Relaxed structures: P63/mmc Ru(0001) on F-43m BeTe(110)

11 cells of Ru(0001) on 3 of BeTe(110), with [5-4-10] along [1-1-2]; the film is strained by +1.9% and −4.4% in the plane and +0.9% along its normal. The learned potential PET-MAD placed the film on the substrate, for up to three pairs of terminations. DFT then relaxed up to 6 Å on each side of the interface, with the rest of the substrate held and the rest of the film rigid, and the same atoms of each slab alone.

The interface (Be30Ru66Te30), relaxed in r2SCAN+rVV10:
126
Lattice="3.9915 5.6448 0 -7.983 5.6448 0 0 0 44.8" pbc="T T F"
Te 0.005 1.301 6.997
Te -3.986 6.946 6.997
Te 0.005 6.946 6.997
Be -1.99 2.413 7.638
Be -5.982 8.058 7.638
Be -1.99 8.058 7.638
Be 0.002 0.013 9.079
Be -3.989 5.658 9.079
Be 0.002 5.658 9.079
Te -5.985 4.237 9.161
Te -1.993 4.237 9.161
Te 1.998 4.237 9.161
Te 0.002 1.399 11.126
Te -3.989 7.044 11.126
Te 0.002 7.044 11.126
Be -1.994 2.812 11.152
Be -5.985 8.457 11.152
Be -1.994 8.457 11.152
Be 0 0 13.122
Te -5.987 4.234 13.122
Te -1.996 4.234 13.122
Te 1.996 4.234 13.122
Be -3.991 5.645 13.122
Be 0 5.645 13.122
Te 0 1.411 15.118
Be -1.996 2.822 15.118
Be 1.996 2.822 15.118
Te -3.991 7.056 15.118
Te 0 7.056 15.118
Be -1.996 8.467 15.118
Be 0 0 17.114
Te -5.987 4.234 17.114
Te -1.996 4.234 17.114
Te 1.996 4.234 17.114
Be -3.991 5.645 17.114
Be 0 5.645 17.114
Te 0 1.411 19.11
Be -1.996 2.822 19.11
Be 1.996 2.822 19.11
Te -3.991 7.056 19.11
Te 0 7.056 19.11
Be -1.996 8.467 19.11
Te -1.996 4.234 21.074
Te 1.975 4.207 21.097
Te -5.973 4.283 21.058
Be -0.005 5.632 21.102
Be 3.967 5.624 21.101
Be -3.965 5.67 21.122
Be -2.02 2.737 22.962
Be -6.046 8.338 22.999
Be -1.977 8.494 22.971
Te -0.054 1.315 23.132
Te -3.95 7.11 23.126
Te -0.022 7.061 23.092
Te -2.038 4.223 24.92
Te -5.817 4.306 24.998
Te 1.868 3.998 25.051
Be -0.217 6.08 25.328
Be 0.061 0.202 25.367
Be -3.262 6.386 25.386
Ru -3.906 4.534 26.877
Ru 1.158 2.477 27.207
Ru 0.81 5.095 27.201
Ru -6.474 5.596 27.237
Ru -1.696 6.096 27.203
Ru 0.418 7.609 27.221
Ru -2.127 8.597 27.212
Ru -4.637 9.661 27.208
Ru -0.999 0.976 27.263
Ru -1.365 3.474 27.284
Ru -4.288 7.114 27.26
Ru -0.349 2.317 29.326
Ru -2.94 3.378 29.287
Ru 1.805 3.873 29.318
Ru -5.436 4.378 29.301
Ru -0.734 4.891 29.317
Ru -3.307 5.91 29.275
Ru 1.424 6.462 29.305
Ru -5.825 6.963 29.303
Ru -1.097 7.464 29.264
Ru -3.636 8.485 29.296
Ru -4.02 11.058 29.298
Ru -1.006 0.955 31.449
Ru -3.906 4.549 31.421
Ru 0.813 5.062 31.431
Ru -6.438 5.566 31.434
Ru -1.734 6.086 31.426
Ru -4.26 7.113 31.449
Ru 0.453 7.627 31.443
Ru -2.092 8.65 31.44
Ru -4.63 9.677 31.445
Ru 1.18 2.492 31.453
Ru -1.374 3.517 31.45
Ru -0.367 2.341 33.597
Ru -2.907 3.368 33.597
Ru 1.81 3.881 33.597
Ru -5.447 4.394 33.597
Ru -0.73 4.907 33.597
Ru -3.27 5.934 33.597
Ru 1.448 6.447 33.597
Ru -5.81 6.96 33.597
Ru -1.093 7.473 33.597
Ru -3.633 8.499 33.597
Ru -3.995 11.065 33.597
Ru -0.991 0.955 35.758
Ru 1.186 2.494 35.758
Ru -1.354 3.521 35.758
Ru -3.894 4.547 35.758
Ru 0.823 5.06 35.758
Ru -6.434 5.574 35.758
Ru -1.717 6.087 35.758
Ru -4.257 7.113 35.758
Ru 0.46 7.626 35.758
Ru -2.08 8.652 35.758
Ru -4.62 9.679 35.758
Ru -0.348 2.349 37.833
Ru -2.888 3.375 37.833
Ru 1.829 3.888 37.833
Ru -5.428 4.401 37.833
Ru -0.711 4.914 37.833
Ru -3.251 5.941 37.833
Ru 1.466 6.454 37.833
Ru -5.791 6.967 37.833
Ru -1.074 7.48 37.833
Ru -3.614 8.507 37.833
Ru -3.977 11.072 37.833

The strained slab of P63/mmc Ru(0001) alone (Ru66), relaxed in r2SCAN+rVV10:
66
Lattice="3.9915 5.6448 0 -7.983 5.6448 0 0 0 24" pbc="T T F"
Ru -0.996 0.939 6.699
Ru 1.181 2.478 6.699
Ru -1.359 3.505 6.699
Ru -3.899 4.531 6.699
Ru 0.818 5.044 6.699
Ru -6.439 5.557 6.699
Ru -1.722 6.07 6.699
Ru -4.262 7.097 6.699
Ru 0.455 7.61 6.699
Ru -2.085 8.636 6.699
Ru -4.625 9.662 6.699
Ru -0.368 2.327 8.759
Ru -2.908 3.353 8.759
Ru 1.809 3.866 8.759
Ru -5.448 4.38 8.759
Ru -0.731 4.893 8.759
Ru -3.271 5.919 8.759
Ru 1.446 6.432 8.759
Ru -5.811 6.945 8.759
Ru -1.094 7.459 8.759
Ru -3.634 8.485 8.759
Ru -3.997 11.051 8.759
Ru -1.003 0.943 10.908
Ru 1.174 2.483 10.908
Ru -1.366 3.509 10.908
Ru -3.906 4.535 10.908
Ru 0.811 5.048 10.908
Ru -6.446 5.562 10.908
Ru -1.729 6.075 10.908
Ru -4.269 7.101 10.908
Ru 0.448 7.614 10.908
Ru -2.092 8.641 10.908
Ru -4.632 9.667 10.908
Ru -0.369 2.332 13.066
Ru -2.909 3.358 13.066
Ru 1.808 3.871 13.066
Ru -5.449 4.384 13.066
Ru -0.732 4.897 13.066
Ru -3.272 5.924 13.066
Ru 1.446 6.437 13.066
Ru -5.812 6.95 13.066
Ru -1.095 7.463 13.066
Ru -3.635 8.49 13.066
Ru -3.997 11.056 13.066
Ru -0.993 0.945 15.227
Ru 1.184 2.485 15.227
Ru -1.356 3.511 15.227
Ru -3.896 4.538 15.227
Ru 0.821 5.051 15.227
Ru -6.436 5.564 15.227
Ru -1.719 6.077 15.227
Ru -4.259 7.103 15.227
Ru 0.458 7.617 15.227
Ru -2.082 8.643 15.227
Ru -4.622 9.669 15.227
Ru -0.35 2.339 17.302
Ru -2.89 3.365 17.302
Ru 1.827 3.878 17.302
Ru -5.43 4.392 17.302
Ru -0.713 4.905 17.302
Ru -3.253 5.931 17.302
Ru 1.464 6.444 17.302
Ru -5.793 6.957 17.302
Ru -1.076 7.471 17.302
Ru -3.616 8.497 17.302
Ru -3.979 11.063 17.302
